Relaxed structures from a DFT study of Zn on Si's site next to interstitial Na in Si (Fd-3m)

They can include metastable forms and reference structures, such as a clean host or a free molecule. Learned potentials proposed many of the starting structures, and made any amorphous part.

A periodic cell (NaSi255Zn, net moment 1 μB), relaxed in HSE06:
257
Lattice="-10.8781 10.8781 10.8781 10.8781 -10.8781 10.8781 10.8781 10.8781 -10.8781" pbc="T T T"
Si 9.519 9.52 -9.52
Si 10.887 8.168 -8.161
Si 8.158 10.877 -8.16
Si 9.533 6.815 -6.8
Si 5.442 5.444 -5.435
Si 8.156 8.159 -5.444
Si 8.155 13.599 -5.444
Si 5.437 16.315 -5.437
Si 4.08 4.102 -4.056
Si 9.522 4.08 -4.078
Si 6.799 6.803 -4.078
Si 12.239 6.795 -4.091
Si 9.512 9.521 -4.091
Si 6.775 12.241 -4.102
Si 4.075 14.957 -4.076
Si 13.589 5.407 -2.751
Si 8.122 10.874 -2.755
Si 5.442 2.723 -2.715
Si 8.156 5.438 -2.721
Si 2.72 5.455 -2.704
Si 10.867 8.149 -2.737
Si 5.435 8.16 -2.72
Si 2.718 10.876 -2.719
Si 5.434 13.598 -2.721
Si 2.717 16.298 -2.698
Si 4.079 1.361 -1.36
Si 6.799 4.08 -1.355
Si 12.239 4.068 -1.363
Si 15.014 6.724 -1.434
Si 9.515 6.797 -1.361
Si 1.358 9.517 -1.359
Si 6.79 9.52 -1.363
Si 12.225 9.524 -1.405
Si 4.076 12.237 -1.359
Si 9.441 12.289 -1.439
Si 9.534 1.358 -1.343
Si 4.078 6.809 -1.35
Si 1.359 14.944 -1.345
Si 13.661 8.062 -0.097
Si 5.437 0 -0.002
Si 10.887 -0.003 0.009
Si 16.313 -0.002 0.005
Si 2.717 2.72 -0.002
Si 8.156 2.714 0.001
Si 13.599 2.713 -0.001
Si -0.001 5.439 -0.001
Si 5.435 5.438 0.001
Si 10.867 5.421 -0.009
Si 2.718 8.164 0.006
Si 8.146 8.153 -0.006
Si -0.001 10.876 0.001
Si 5.436 10.88 0.001
Si 2.719 13.59 0.009
Si 0.001 16.316 0.003
Si 4.076 -1.358 1.358
Si 9.519 -1.362 1.361
Si 14.954 -1.362 1.362
Si 1.358 1.36 1.357
Si 6.795 1.355 1.36
Si 12.241 1.357 1.364
Si 17.679 1.357 1.358
Si -1.357 4.077 1.358
Si 4.075 4.077 1.359
Si 9.512 4.068 1.363
Si 14.958 4.07 1.36
Si 1.358 6.799 1.359
Si 6.79 6.795 1.362
Si 12.225 6.753 1.365
Si -1.36 9.521 1.363
Si 4.078 9.521 1.362
Si 9.482 9.518 1.36
Si 1.358 12.234 1.363
Si 6.794 12.241 1.359
Si -1.358 14.961 1.362
Si 4.078 14.958 1.36
Si 1.361 17.678 1.359
Si 5.435 -2.715 2.718
Si 16.315 -2.722 2.72
Si 2.717 0.001 2.717
Si 8.158 -0.002 2.718
Si 13.595 -0.003 2.721
Si 0.001 2.719 2.719
Si 5.425 2.706 2.717
Si 10.877 2.714 2.722
Si 16.32 2.715 2.719
Si -2.714 5.433 2.723
Si 2.718 5.44 2.718
Si 8.122 5.403 2.716
Si 13.604 5.425 2.729
Si -0.001 8.16 2.718
Si 5.436 8.159 2.721
Si -2.718 10.881 2.723
Si 2.718 10.878 2.719
Si 8.15 10.887 2.728
Si -0.002 13.597 2.719
Si 5.438 13.6 2.72
Si -2.696 16.342 2.721
Si 2.719 16.317 2.718
Si 10.786 8.068 2.819
Si 14.957 -4.08 4.081
Si 1.363 -1.356 4.077
Si 6.8 -1.362 4.077
Si 12.237 -1.363 4.08
Si 17.673 -1.36 4.075
Si -1.362 1.361 4.076
Si 4.072 1.354 4.079
Si 9.516 1.356 4.081
Si 14.95 1.359 4.074
Si 1.358 4.081 4.077
Si 6.775 4.056 4.083
Si 12.233 4.071 4.085
Si 17.674 4.08 4.078
Si 9.44 6.719 4.131
Si -1.36 6.804 4.077
Si 4.076 6.799 4.079
Si 14.945 6.797 4.095
Si -4.074 9.533 4.097
Si 1.358 9.522 4.076
Si 6.794 9.517 4.083
Si 12.227 9.46 4.138
Si -1.36 12.242 4.083
Si 4.081 12.233 4.075
Si -4.044 14.995 4.081
Si 1.36 14.955 4.076
Si 2.721 -2.721 5.433
Si 8.167 -2.721 5.432
Si 13.595 -2.722 5.44
Si -0.001 0.002 5.434
Si 5.441 -0.001 5.435
Si 10.879 -0.001 5.438
Si 16.304 -0.003 5.426
Si 2.719 2.722 5.436
Si 8.155 2.714 5.44
Si 13.597 2.716 5.442
Si 0 5.447 5.431
Si 5.434 5.438 5.439
Si -2.718 8.16 5.442
Si 2.719 8.167 5.432
Si -0.002 10.877 5.438
Si 5.438 10.878 5.442
Si -2.717 13.603 5.444
Si 2.717 13.587 5.429
Si 0 16.315 5.434
Si 10.879 5.419 5.463
Si 13.582 8.13 5.48
Si 8.14 8.16 5.46
Si -5.398 10.899 5.487
Si 10.875 10.859 5.451
Si 6.811 -4.083 6.788
Si 12.237 -4.082 6.8
Si 4.08 -1.36 6.79
Si 9.521 -1.362 6.796
Si 14.953 -1.361 6.797
Si 1.355 1.365 6.791
Si 6.796 1.358 6.799
Si 12.237 1.357 6.801
Si -1.366 4.092 6.785
Si 4.075 4.082 6.798
Si 9.512 4.065 6.812
Si -4.083 6.803 6.799
Si 1.358 6.813 6.786
Si 6.786 6.795 6.811
Si 12.238 6.773 6.832
Si -6.797 9.522 6.797
Si -1.358 9.52 6.803
Si 4.078 9.518 6.8
Si 9.51 9.52 6.815
Si -4.044 12.239 6.837
Si 1.36 12.234 6.797
Si 6.805 12.236 6.796
Si 4.085 14.938 6.78
Si 5.456 -2.712 8.14
Si 2.725 0.01 8.145
Si 0.001 2.743 8.139
Si 2.717 5.46 8.14
Si 8.164 -5.442 8.156
Si 10.877 -2.72 8.159
Si 8.164 0.003 8.153
Si 5.437 2.722 8.157
Si 10.879 2.711 8.167
Si -2.723 5.444 8.157
Si 8.156 5.437 8.164
Si -5.442 8.163 8.159
Si 0.001 8.161 8.158
Si 5.432 8.16 8.166
Si 10.875 8.155 8.166
Si -8.157 10.878 8.158
Si -2.696 10.879 8.184
Si 2.719 10.876 8.159
Si 8.15 10.876 8.169
Si 0 13.592 8.157
Si 5.442 13.593 8.156
Si 6.811 -6.81 9.515
Si 12.237 -6.798 9.516
Si 9.516 -4.079 9.519
Si 6.807 -1.355 9.514
Si 4.067 1.376 9.517
Si 9.518 1.357 9.524
Si -4.092 4.091 9.515
Si 1.36 4.112 9.493
Si 6.795 4.079 9.523
Si -6.802 6.802 9.519
Si -1.363 6.804 9.517
Si 4.076 6.799 9.522
Si 9.516 6.797 9.524
Si -9.518 9.519 9.517
Si -4.079 9.519 9.52
Si 1.361 9.517 9.52
Si 6.793 9.518 9.525
Si 4.081 12.234 9.517
Si -0.092 0.099 10.788
Si 8.167 -8.166 10.877
Si 5.456 -5.457 10.886
Si 8.157 -2.715 10.883
Si 5.451 0.03 10.87
Si -2.738 2.74 10.88
Si 8.161 2.722 10.88
Si 2.704 2.76 10.85
Si -5.446 5.446 10.879
Si -0.004 5.445 10.875
Si 5.436 5.439 10.883
Si -8.161 8.16 10.877
Si -2.722 8.161 10.879
Si 2.717 8.157 10.88
Si 8.156 8.159 10.881
Si -10.877 10.877 10.876
Si 6.806 -4.083 12.243
Si 4.18 -1.432 12.165
Si 1.35 1.417 12.179
Si -1.368 4.094 12.24
Si 4.082 4.077 12.242
Si -4.085 6.805 12.238
Si 1.36 6.797 12.239
Si 6.8 6.8 12.239
Na 1.418 -1.303 12.295
Si 6.804 1.377 12.253
Si 5.45 -2.727 13.628
Si -0.002 2.73 13.579
Si 5.48 2.767 13.619
Si -2.728 5.449 13.596
Si 2.721 5.438 13.598
Si 0.001 8.157 13.597
Zn 2.724 0.202 13.802
Si -1.339 1.353 14.952
Si 4.208 1.438 15.036
Si -4.073 4.076 14.956
Si 1.373 4.065 14.955
Si -6.797 6.797 14.954
Si -1.353 6.793 14.955
Si -2.709 2.712 16.31
Si 2.752 2.738 16.336
Si -5.436 5.436 16.312
Si 0.009 5.43 16.312
Si 1.373 1.357 17.663
Si -1.353 4.074 17.672
Si 0.009 2.714 19.028
Si -1.353 1.357 20.391

A periodic cell (NaSi255Zn, charge -1), relaxed in HSE06:
257
Lattice="-10.8781 10.8781 10.8781 10.8781 -10.8781 10.8781 10.8781 10.8781 -10.8781" pbc="T T T"
Si 9.516 9.519 -9.518
Si 10.883 8.167 -8.158
Si 8.157 10.878 -8.158
Si 9.527 6.811 -6.799
Si 6.801 14.951 -6.801
Si 5.441 5.442 -5.437
Si 10.885 5.449 -5.439
Si 8.16 8.162 -5.439
Si 8.158 13.595 -5.441
Si 5.441 16.31 -5.437
Si 4.071 4.101 -4.065
Si 9.529 4.092 -4.076
Si 6.799 6.802 -4.079
Si 12.24 6.804 -4.076
Si 9.517 9.519 -4.079
Si 6.784 12.237 -4.093
Si 4.077 14.951 -4.077
Si 5.436 2.743 -2.703
Si 10.882 2.723 -2.717
Si 8.162 5.447 -2.716
Si 13.6 5.426 -2.736
Si 2.722 5.455 -2.706
Si 5.439 8.162 -2.718
Si 10.882 8.167 -2.714
Si 2.72 10.878 -2.721
Si 8.137 10.881 -2.74
Si 5.437 13.595 -2.72
Si 2.72 16.285 -2.687
Si 4.079 1.364 -1.358
Si 12.239 4.085 -1.359
Si 17.68 4.068 -1.372
Si 4.078 6.811 -1.35
Si 9.521 6.805 -1.357
Si 14.949 6.785 -1.382
Si 1.36 9.519 -1.362
Si 6.799 9.519 -1.361
Si 4.079 12.235 -1.358
Si 9.49 12.234 -1.388
Si 6.795 14.958 -1.36
Si 4.077 17.675 -1.354
Si 9.539 1.364 -1.339
Si 6.802 4.092 -1.348
Si 1.355 14.937 -1.339
Si 5.438 0.003 0.001
Si 10.89 -0.001 0.012
Si 16.309 0 0.006
Si 21.753 0 0
Si 2.719 2.723 0
Si 8.161 2.723 0.005
Si 13.597 2.72 -0.003
Si 19.039 2.715 -0.004
Si 0.004 5.436 -0.004
Si 5.439 5.449 0.008
Si 10.883 5.448 0.006
Si 16.314 5.423 -0.023
Si 2.72 8.166 0.006
Si 8.163 8.167 0.005
Si 5.441 10.879 0.001
Si 2.72 13.586 0.012
Si -0.004 16.314 0.005
Si 5.437 16.317 0.002
Si 2.716 19.038 0.001
Si 4.075 -1.356 1.36
Si 9.52 -1.36 1.363
Si 14.954 -1.362 1.362
Si 1.365 1.354 1.357
Si 6.798 1.361 1.361
Si 12.243 1.362 1.365
Si 17.677 1.359 1.358
Si -1.34 4.059 1.356
Si 4.079 4.081 1.36
Si 9.519 4.085 1.361
Si 14.957 4.078 1.356
Si 1.361 6.799 1.358
Si 6.801 6.804 1.362
Si 12.238 6.819 1.36
Si 4.081 9.522 1.362
Si 9.529 9.525 1.358
Si 1.357 12.232 1.365
Si 6.802 12.239 1.359
Si 4.079 14.956 1.363
Si 1.358 17.677 1.361
Si 5.43 -2.711 2.72
Si 16.314 -2.722 2.721
Si 2.719 0 2.721
Si 8.157 -0.001 2.72
Si 13.597 -0.001 2.72
Si 0.012 2.708 2.72
Si 5.431 2.714 2.72
Si 10.875 2.72 2.72
Si 16.316 2.718 2.716
Si -2.688 5.407 2.721
Si 2.719 5.44 2.72
Si 8.142 5.426 2.723
Si 13.586 5.435 2.709
Si 10.858 8.148 2.741
Si 0.001 8.16 2.716
Si 5.441 8.161 2.721
Si 2.72 10.878 2.72
Si 8.164 10.88 2.718
Si -0.001 13.601 2.72
Si 5.441 13.597 2.719
Si -2.706 16.334 2.723
Si 2.72 16.318 2.72
Si 4.078 -4.077 4.081
Si 9.516 -4.08 4.078
Si 1.362 -1.356 4.081
Si 6.797 -1.358 4.08
Si 12.24 -1.362 4.076
Si 17.675 -1.361 4.078
Si -1.359 1.357 4.079
Si 4.076 1.357 4.081
Si 9.516 1.359 4.079
Si 14.953 1.36 4.075
Si 1.362 4.078 4.079
Si 6.787 4.07 4.079
Si 12.234 4.078 4.08
Si -1.354 6.797 4.077
Si 4.08 6.801 4.078
Si 9.496 6.784 4.072
Si 14.954 6.77 4.077
Si -4.051 9.521 4.077
Si 1.359 9.523 4.075
Si 6.803 9.52 4.078
Si 12.186 9.514 4.083
Si -1.359 12.242 4.08
Si 4.081 12.235 4.076
Si -4.065 14.98 4.072
Si 1.36 14.959 4.079
Si 2.721 -2.717 5.442
Si 8.16 -2.72 5.436
Si 13.599 -2.722 5.436
Si 0 0.001 5.442
Si 5.436 -0.002 5.441
Si 10.883 0 5.431
Si 16.308 -0.001 5.43
Si 2.718 2.719 5.442
Si 8.148 2.712 5.439
Si 13.594 2.718 5.438
Si 0.002 5.439 5.437
Si 5.436 5.437 5.439
Si 10.854 5.423 5.436
Si -2.712 8.156 5.441
Si 2.72 8.167 5.43
Si 8.155 8.156 5.442
Si 0.001 10.881 5.438
Si 5.441 10.876 5.436
Si 10.858 10.857 5.45
Si -2.704 13.621 5.436
Si 2.719 13.592 5.431
Si 13.484 8.081 5.516
Si -5.362 10.991 5.516
Si 6.799 -4.079 6.795
Si 12.24 -4.082 6.794
Si 4.077 -1.358 6.803
Si 9.527 -1.359 6.787
Si 14.956 -1.361 6.797
Si 1.358 1.361 6.803
Si 6.793 1.358 6.802
Si 12.236 1.359 6.799
Si -1.361 4.08 6.796
Si 4.078 4.081 6.8
Si 9.505 4.068 6.802
Si -4.081 6.8 6.798
Si 1.36 6.813 6.785
Si 6.795 6.799 6.799
Si -6.802 9.521 6.828
Si -1.354 9.521 6.801
Si 4.08 9.52 6.797
Si 9.496 9.526 6.813
Si 1.36 12.239 6.799
Si 6.801 12.236 6.794
Si 4.078 14.948 6.787
Si 12.188 6.727 6.871
Si -4.008 12.288 6.87
Si 10.885 -2.72 8.149
Si 8.172 -0.003 8.142
Si 2.716 5.46 8.138
Si 5.439 13.59 8.149
Si 8.161 -5.442 8.151
Si 5.441 -2.722 8.156
Si 2.717 0.002 8.165
Si -0.005 2.724 8.158
Si 5.43 2.715 8.164
Si 10.874 2.715 8.162
Si -2.721 5.44 8.158
Si 8.151 5.436 8.162
Si -5.437 8.156 8.166
Si 0.002 8.161 8.159
Si 5.436 8.158 8.16
Si 10.854 8.162 8.175
Si -2.688 10.877 8.191
Si 2.719 10.878 8.158
Si 8.142 10.875 8.172
Si 12.239 -6.8 9.513
Si 9.529 -4.083 9.506
Si 1.358 -1.353 9.53
Si 6.813 -1.352 9.496
Si 4.072 1.362 9.53
Si 9.513 1.359 9.519
Si 1.363 4.108 9.49
Si 6.792 4.076 9.522
Si -1.361 6.802 9.518
Si 4.078 6.798 9.517
Si 9.505 6.796 9.53
Si -4.078 9.521 9.524
Si 1.362 9.518 9.52
Si 6.787 9.519 9.528
Si 12.234 9.518 9.52
Si 4.079 12.238 9.517
Si 2.741 -2.73 10.859
Si 8.174 -2.717 10.855
Si -0.028 0.029 10.851
Si 5.449 -0.022 10.859
Si 10.878 0 10.875
Si -2.721 2.724 10.874
Si 2.69 2.747 10.851
Si 8.149 2.714 10.884
Si -0.005 5.44 10.874
Si 5.43 5.434 10.883
Si -2.72 8.161 10.88
Si 2.718 8.156 10.879
Si 8.148 8.159 10.886
Si 6.87 -4.151 12.188
Si 4.083 -1.364 12.186
Si 9.52 -1.36 12.234
Si 1.28 1.439 12.159
Si 6.778 1.359 12.238
Si -1.388 4.108 12.242
Si 4.072 4.068 12.236
Si 9.513 4.078 12.239
Si -4.094 6.813 12.239
Si 1.358 6.795 12.237
Si 6.793 6.796 12.24
Si 5.516 -2.797 13.485
Zn 2.605 0.115 13.483
Si 8.162 0.011 13.587
Si -0.028 2.747 13.569
Si 5.449 2.739 13.619
Si 2.717 5.433 13.596
Si -2.741 5.46 13.594
Si 0 8.156 13.597
Na 4.028 -1.309 14.907
Si -1.349 1.362 14.951
Si 4.083 1.412 14.962
Si -4.079 4.081 14.957
Si 1.357 4.068 14.951
Si 4.077 6.795 14.956
Si -2.715 2.715 16.309
Si 2.741 2.739 16.328
Si -5.439 5.437 16.314
Si 0.004 5.434 16.309
Si 1.36 1.359 17.657
Si -1.357 4.076 17.67
Si 2.708 0.011 19.041
Si 0.005 2.714 19.028
Si -1.359 1.359 20.391

A periodic cell (NaSi255Zn, net moment 1 μB), relaxed in DD-r2SCAN (8.5% exact exchange):
257
Lattice="-10.8755 10.8755 10.8755 10.8755 -10.8755 10.8755 10.8755 10.8755 -10.8755" pbc="T T T"
Si 9.518 9.518 -9.517
Si 10.884 8.166 -8.158
Si 8.157 10.875 -8.157
Si 9.531 6.813 -6.798
Si 5.442 5.443 -5.433
Si 8.155 8.158 -5.442
Si 4.08 4.098 -4.058
Si 9.521 4.08 -4.076
Si 6.798 6.802 -4.076
Si 12.236 6.795 -4.088
Si 9.511 9.52 -4.088
Si 6.775 12.239 -4.099
Si 4.075 14.954 -4.075
Si 8.122 10.873 -2.753
Si 5.442 2.723 -2.714
Si 8.156 5.438 -2.719
Si 13.587 5.409 -2.748
Si 2.72 5.452 -2.705
Si 10.866 8.149 -2.735
Si 5.434 8.158 -2.719
Si 2.718 10.874 -2.717
Si 5.433 13.595 -2.719
Si 2.717 16.296 -2.698
Si 4.079 1.362 -1.36
Si 1.359 4.08 -1.361
Si 6.798 4.08 -1.354
Si 12.236 4.068 -1.362
Si 15.01 6.727 -1.43
Si 4.078 6.806 -1.35
Si 9.514 6.797 -1.36
Si 1.359 9.516 -1.358
Si 6.789 9.519 -1.362
Si 12.225 9.522 -1.403
Si 4.076 12.235 -1.358
Si 9.441 12.287 -1.436
Si 9.531 1.358 -1.344
Si 1.359 14.943 -1.345
Si 13.665 8.067 -0.089
Si 0.002 -0.001 -0.001
Si 5.436 0.001 -0.001
Si 10.884 -0.002 0.009
Si 16.31 -0.001 0.005
Si 2.718 2.72 -0.001
Si 8.155 2.714 0.002
Si 13.597 2.714 0
Si 0 5.438 0
Si 5.434 5.437 0.002
Si 10.866 5.422 -0.007
Si 2.718 8.162 0.006
Si 8.145 8.152 -0.005
Si 0 10.874 0.002
Si 5.435 10.878 0.001
Si 2.719 13.588 0.009
Si 0.002 16.313 0.003
Si 4.076 -1.357 1.358
Si 9.518 -1.36 1.362
Si 14.952 -1.361 1.362
Si 1.359 1.361 1.358
Si 6.795 1.356 1.36
Si 12.238 1.358 1.364
Si 17.675 1.358 1.358
Si -1.356 4.077 1.358
Si 4.075 4.077 1.36
Si 9.511 4.068 1.363
Si 14.955 4.071 1.361
Si 1.359 6.799 1.36
Si 6.789 6.794 1.362
Si 12.225 6.754 1.366
Si -1.359 9.52 1.364
Si 4.078 9.519 1.362
Si 9.48 9.517 1.361
Si 1.359 12.232 1.364
Si 6.793 12.239 1.359
Si -1.357 14.959 1.362
Si 4.078 14.955 1.361
Si 1.361 17.675 1.359
Si 5.435 -2.714 2.718
Si 10.877 -2.72 2.719
Si 16.312 -2.72 2.72
Si 2.717 0.001 2.717
Si 8.157 -0.001 2.718
Si 13.593 -0.002 2.72
Si 0.002 2.719 2.719
Si 5.425 2.707 2.717
Si 10.875 2.715 2.722
Si 16.316 2.716 2.719
Si -2.714 5.434 2.723
Si 2.718 5.439 2.718
Si 8.122 5.404 2.717
Si 13.602 5.426 2.73
Si 0 8.159 2.718
Si 5.435 8.158 2.721
Si -2.718 10.879 2.723
Si 2.718 10.876 2.719
Si 8.148 10.885 2.729
Si -0.001 13.594 2.719
Si 5.437 13.598 2.72
Si -2.697 16.337 2.721
Si 2.719 16.314 2.718
Si 10.787 8.069 2.822
Si 14.954 -4.079 4.081
Si 1.363 -1.355 4.077
Si 6.8 -1.361 4.077
Si 12.234 -1.361 4.08
Si 17.67 -1.359 4.075
Si -1.361 1.361 4.076
Si 4.072 1.354 4.079
Si 9.515 1.357 4.08
Si 14.948 1.36 4.073
Si 1.359 4.081 4.077
Si 6.775 4.057 4.082
Si 12.231 4.071 4.085
Si 9.441 6.72 4.131
Si -1.359 6.803 4.077
Si 4.076 6.798 4.079
Si 14.944 6.798 4.094
Si -4.073 9.531 4.096
Si 1.359 9.52 4.076
Si 6.793 9.516 4.083
Si 12.234 9.468 4.132
Si -1.359 12.239 4.083
Si 4.081 12.231 4.075
Si -4.045 14.989 4.08
Si 1.36 14.953 4.076
Si 2.721 -2.719 5.433
Si 8.166 -2.719 5.431
Si 13.593 -2.72 5.439
Si 0 0.003 5.434
Si 5.441 0 5.435
Si 10.877 0 5.438
Si 16.301 -0.002 5.426
Si -2.721 2.721 5.434
Si 2.719 2.723 5.435
Si 8.154 2.714 5.44
Si 13.594 2.716 5.442
Si -5.439 5.437 5.441
Si 0.001 5.447 5.431
Si 5.433 5.437 5.439
Si -2.716 8.16 5.441
Si 2.719 8.165 5.432
Si -0.001 10.876 5.438
Si 5.437 10.876 5.442
Si 10.875 10.859 5.449
Si -2.716 13.6 5.444
Si 2.717 13.585 5.429
Si 0.001 16.312 5.433
Si 10.877 5.418 5.462
Si 13.58 8.132 5.477
Si 8.139 8.159 5.46
Si -5.401 10.898 5.481
Si 6.81 -4.081 6.787
Si 12.235 -4.08 6.799
Si 4.08 -1.358 6.79
Si 9.519 -1.361 6.796
Si 14.95 -1.359 6.796
Si 1.356 1.366 6.79
Si 6.795 1.359 6.799
Si 12.235 1.357 6.8
Si -1.364 4.092 6.784
Si 4.075 4.082 6.798
Si 9.511 4.065 6.811
Si -4.081 6.802 6.798
Si 1.359 6.811 6.786
Si 6.785 6.794 6.81
Si 12.237 6.774 6.829
Si -6.793 9.521 6.796
Si -1.357 9.519 6.802
Si 4.078 9.517 6.799
Si 9.51 9.518 6.812
Si -4.045 12.237 6.832
Si 1.36 12.232 6.796
Si 6.804 12.234 6.795
Si 4.085 14.937 6.78
Si 5.456 -2.711 8.14
Si 2.726 0.011 8.145
Si 0.002 2.743 8.137
Si 2.717 5.459 8.14
Si 8.163 -5.44 8.155
Si 10.876 -2.719 8.158
Si 8.162 0.004 8.153
Si 5.437 2.722 8.156
Si 10.877 2.712 8.166
Si -2.721 5.444 8.156
Si 8.154 5.437 8.163
Si -5.439 8.162 8.158
Si 0.002 8.16 8.157
Si 5.431 8.158 8.165
Si 10.873 8.154 8.164
Si -8.154 10.876 8.156
Si -2.697 10.877 8.18
Si 2.719 10.875 8.158
Si 8.15 10.874 8.167
Si 0.001 13.59 8.156
Si 5.441 13.59 8.155
Si 6.81 -6.808 9.513
Si 9.515 -4.077 9.518
Si 6.805 -1.354 9.514
Si 4.069 1.375 9.517
Si 9.516 1.358 9.522
Si -4.09 4.091 9.513
Si 1.361 4.11 9.493
Si 6.795 4.079 9.521
Si -6.799 6.801 9.517
Si -1.361 6.803 9.516
Si 4.076 6.798 9.52
Si 9.514 6.797 9.522
Si -9.515 9.518 9.515
Si -4.077 9.518 9.519
Si 1.361 9.516 9.519
Si 6.792 9.516 9.523
Si 4.081 12.232 9.515
Si -0.088 0.103 10.789
Si 8.166 -8.163 10.875
Si 5.456 -5.455 10.884
Si 8.155 -2.714 10.881
Si 5.447 0.028 10.872
Si -2.736 2.74 10.878
Si 8.159 2.722 10.879
Si 2.704 2.758 10.851
Si -5.444 5.446 10.878
Si -0.002 5.445 10.873
Si 5.436 5.438 10.881
Si -8.158 8.159 10.875
Si -2.72 8.16 10.877
Si 2.718 8.156 10.878
Si 8.155 8.158 10.879
Si 6.805 -4.081 12.241
Si 4.167 -1.413 12.182
Si 1.359 1.413 12.188
Si 6.803 1.377 12.25
Si -1.366 4.093 12.237
Si 4.082 4.077 12.24
Si -4.083 6.804 12.235
Si 1.361 6.796 12.237
Si 6.799 6.8 12.237
Na 1.41 -1.306 12.289
Si 5.447 -2.722 13.623
Si 0 2.73 13.578
Si 5.475 2.762 13.618
Si -2.726 5.448 13.593
Si 2.721 5.437 13.595
Zn 2.731 0.184 13.779
Si -1.338 1.354 14.949
Si 6.795 -6.796 14.954
Si 4.193 1.424 15.019
Si -4.071 4.076 14.953
Si 1.373 4.066 14.953
Si -6.795 6.796 14.951
Si -1.352 6.793 14.952
Si -2.708 2.713 16.308
Si 2.751 2.734 16.328
Si -5.434 5.436 16.309
Si 0.01 5.431 16.309
Si 1.373 1.358 17.66
Si -1.352 4.074 17.669
Si 0.01 2.714 19.025
Si -1.352 1.357 20.387
